Relaxed structures: Fm-3m Au(111) on P63/mmc Hf3Al3C5(0001)

4 cells of Au(111) on 3 of Hf3Al3C5(0001), with [1-10] along [1-100]; the film is strained by −1.3% and −1.3% in the plane and +1.9% along its normal. The learned potential PET-MAD placed the film on the substrate, for up to three pairs of terminations. DFT then relaxed up to 6 Å on each side of the interface, with the rest of the substrate held and the rest of the film rigid, and the same atoms of each slab alone.

The strained slab of Fm-3m Au(111) alone (Au20), relaxed in r2SCAN+rVV10:
20
Lattice="0 5.737 0 -4.9684 -2.8685 0 0 0 23.04" pbc="T T F"
Au -4.161 0.422 6.712
Au -1.677 1.857 6.712
Au -4.161 3.291 6.712
Au -1.677 4.725 6.712
Au -3.318 -0.973 9.135
Au -0.834 0.461 9.135
Au -3.318 1.896 9.135
Au -0.834 3.33 9.135
Au -4.96 -0.944 11.52
Au -2.475 0.49 11.52
Au -4.96 1.924 11.52
Au -2.475 3.359 11.52
Au -4.132 -2.381 13.941
Au -1.647 -0.947 13.941
Au -4.132 0.488 13.941
Au -1.647 1.922 13.941
Au -3.303 -0.942 16.424
Au -0.819 0.492 16.424
Au -3.303 1.926 16.424
Au -0.819 3.36 16.424
